Relaxed structures: R-3m Bi3Se4(0001) on Pnma IrGe(011)

8 cells of Bi3Se4(0001) on 3 of IrGe(011), with [10-10] along [01-1]; the film is strained by −3.6% and −4.0% in the plane and +6.1% along its normal. The learned potential PET-MAD placed the film on the substrate, for up to three pairs of terminations. DFT then relaxed up to 6 Å on each side of the interface, with the rest of the substrate held and the rest of the film rigid, and the same atoms of each slab alone.

The interface (24 Bi, 48 Ge, 48 Ir and 32 Se atoms), relaxed in r2SCAN+rVV10:
152
Lattice="0 7.1922 0 -16.6793 0 0 0 0 38.4" pbc="T T F"
Ge -14.892 0.147 7.205
Ge -9.333 0.147 7.205
Ge -3.773 0.147 7.205
Ge -15.692 3.742 7.209
Ge -10.132 3.742 7.209
Ge -4.572 3.742 7.209
Ir -13.872 2.227 7.939
Ir -8.312 2.227 7.939
Ir -2.753 2.227 7.939
Ir -11.149 5.827 7.938
Ir -5.589 5.827 7.938
Ir -0.029 5.827 7.938
Ir -16.64 1.685 8.104
Ir -11.08 1.685 8.104
Ir -5.521 1.685 8.104
Ir -13.941 5.284 8.099
Ir -8.381 5.284 8.099
Ir -2.821 5.284 8.099
Ge -12.83 0.164 8.986
Ge -7.27 0.164 8.986
Ge -1.711 0.164 8.986
Ge -12.196 3.762 8.984
Ge -6.636 3.762 8.984
Ge -1.076 3.762 8.984
Ge -15.007 1.913 10.066
Ge -9.448 1.913 10.066
Ge -3.888 1.913 10.066
Ge -15.571 5.513 10.064
Ge -10.012 5.513 10.064
Ge -4.452 5.513 10.064
Ir -11.121 0.345 10.961
Ir -5.562 0.345 10.961
Ir -0.002 0.345 10.961
Ir -13.902 3.94 10.961
Ir -8.342 3.94 10.961
Ir -2.782 3.94 10.961
Ir -11.127 3.509 11.216
Ir -5.567 3.509 11.216
Ir -0.007 3.509 11.216
Ir -13.894 7.103 11.22
Ir -8.335 7.103 11.22
Ir -2.775 7.103 11.22
Ge -12.837 1.949 12.103
Ge -7.277 1.949 12.103
Ge -1.718 1.949 12.103
Ge -12.182 5.545 12.103
Ge -6.622 5.545 12.103
Ge -1.062 5.545 12.103
Ge -10.016 0.07 13.14
Ge -4.477 0.063 13.139
Ge -15.635 0.081 13.163
Ge -14.976 3.687 13.156
Ge -9.377 3.691 13.157
Ge -3.837 3.665 13.152
Ir -11.137 2.138 13.976
Ir -5.559 2.103 14.036
Ir -13.903 5.732 14.049
Ir -0.015 2.132 14.056
Ir -8.32 5.718 14.101
Ir -2.785 5.714 14.068
Ir -8.33 1.649 14.3
Ir -13.916 1.682 14.333
Ir -2.791 1.664 14.327
Ir -11.114 5.307 14.313
Ir -5.541 5.255 14.323
Ir -0.018 5.266 14.352
Ge -12.213 0.147 15.169
Ge -6.591 0.118 15.222
Ge -1.107 0.121 15.22
Ge -12.787 3.716 15.177
Ge -7.195 3.687 15.207
Ge -1.708 3.704 15.255
Ge -10.047 1.876 16.149
Ge -15.604 1.888 16.237
Ge -14.989 5.483 16.228
Ge -4.518 1.916 16.279
Ge -9.409 5.429 16.276
Ge -3.858 5.486 16.284
Ir -11.142 3.878 17.09
Ir -13.836 0.329 17.224
Ir -8.324 0.324 17.16
Ir -2.801 0.358 17.202
Ir -8.386 3.365 17.252
Ir -16.669 3.915 17.287
Ir -5.565 3.933 17.297
Ir -11.027 7.049 17.325
Ir -13.914 3.434 17.351
Ir -2.806 3.463 17.449
Ir -16.634 7.048 17.404
Ir -5.576 7.059 17.476
Ge -12.706 5.473 18.094
Ge -7.352 5.442 18.156
Ge -6.667 1.905 18.328
Ge -1.125 1.888 18.253
Ge -12.166 1.955 18.345
Ge -1.641 5.505 18.287
Se -9.649 0.866 19.142
Se -15.156 0.554 19.244
Se -15.306 4.139 19.306
Se -4.061 0.038 19.389
Se -4.19 3.903 19.488
Se -8.066 4.855 20.421
Se -12.142 5.085 20.549
Se -1.189 1.392 20.734
Bi -2.165 5.432 21.002
Bi -7.224 1.807 21.098
Bi -12.384 1.903 21.216
Bi -4.155 2.003 21.416
Bi -14.19 6.59 21.542
Bi -10.257 6.838 21.549
Bi -16.481 3.485 21.682
Bi -6.106 6.165 21.721
Se -16.317 6.95 24.246
Se -7.895 6.9 24.185
Se -3.796 6.962 24.247
Se -10.046 3.337 24.255
Se -1.726 3.339 24.262
Se -14.187 3.356 24.261
Se -5.867 3.356 24.25
Se -12.126 6.921 24.267
Bi -14.216 0.944 25.849
Bi -10.046 0.944 25.849
Bi -5.877 0.944 25.849
Bi -1.707 0.944 25.849
Bi -16.301 4.54 25.849
Bi -12.131 4.54 25.849
Bi -7.961 4.54 25.849
Bi -3.792 4.54 25.849
Se -16.302 2.141 27.589
Se -12.132 2.141 27.589
Se -7.962 2.141 27.589
Se -3.792 2.141 27.589
Se -14.217 5.737 27.589
Se -10.047 5.737 27.589
Se -5.877 5.737 27.589
Se -1.707 5.737 27.589
Bi -14.216 3.336 29.674
Bi -10.046 3.336 29.674
Bi -5.876 3.336 29.674
Bi -1.706 3.336 29.674
Bi -16.301 6.932 29.674
Bi -12.131 6.932 29.674
Bi -7.961 6.932 29.674
Bi -3.791 6.932 29.674
Se -14.219 0.937 31.185
Se -10.05 0.937 31.185
Se -5.88 0.937 31.185
Se -1.71 0.937 31.185
Se -16.304 4.533 31.185
Se -12.135 4.533 31.185
Se -7.965 4.533 31.185
Se -3.795 4.533 31.185

The strained slab of R-3m Bi3Se4(0001) alone (24 Bi and 32 Se atoms), relaxed in r2SCAN+rVV10:
56
Lattice="0 7.1922 0 -16.6793 0 0 0 0 25.6" pbc="T T F"
Se -1.036 1.751 6.681
Se -4.024 5.847 7.366
Se -16.432 5.598 7.799
Se -8.072 4.646 8.225
Se -14.001 1.104 8.278
Se -12.183 4.546 8.344
Se -9.948 0.978 8.401
Se -4.563 2.212 8.426
Bi -2.418 0.482 8.584
Bi -0.252 3.163 8.82
Bi -7.372 1.743 9.351
Bi -6.101 6.064 9.424
Bi -3.143 4.207 9.489
Bi -14.401 5.997 9.564
Bi -10.028 5.764 9.734
Bi -12.088 2.19 9.836
Se -14.203 3.312 11.995
Se -10.001 3.307 12.027
Se -16.283 6.905 12.013
Se -12.145 6.924 11.974
Se -7.943 6.9 11.952
Se -3.781 6.922 12.04
Se -5.883 3.305 12.069
Se -1.683 3.264 12.086
Bi -14.204 0.91 13.646
Bi -10.034 0.91 13.646
Bi -5.864 0.91 13.646
Bi -1.694 0.91 13.646
Bi -16.289 4.506 13.646
Bi -12.119 4.506 13.646
Bi -7.949 4.506 13.646
Bi -3.779 4.506 13.646
Se -16.289 2.107 15.386
Se -12.12 2.107 15.386
Se -7.95 2.107 15.386
Se -3.78 2.107 15.386
Se -14.204 5.704 15.386
Se -10.035 5.704 15.386
Se -5.865 5.704 15.386
Se -1.695 5.704 15.386
Bi -14.203 3.303 17.471
Bi -10.034 3.303 17.471
Bi -5.864 3.303 17.471
Bi -1.694 3.303 17.471
Bi -16.288 6.899 17.471
Bi -12.118 6.899 17.471
Bi -7.949 6.899 17.471
Bi -3.779 6.899 17.471
Se -14.207 0.904 18.982
Se -10.037 0.904 18.982
Se -5.867 0.904 18.982
Se -1.698 0.904 18.982
Se -16.292 4.5 18.982
Se -12.122 4.5 18.982
Se -7.952 4.5 18.982
Se -3.783 4.5 18.982
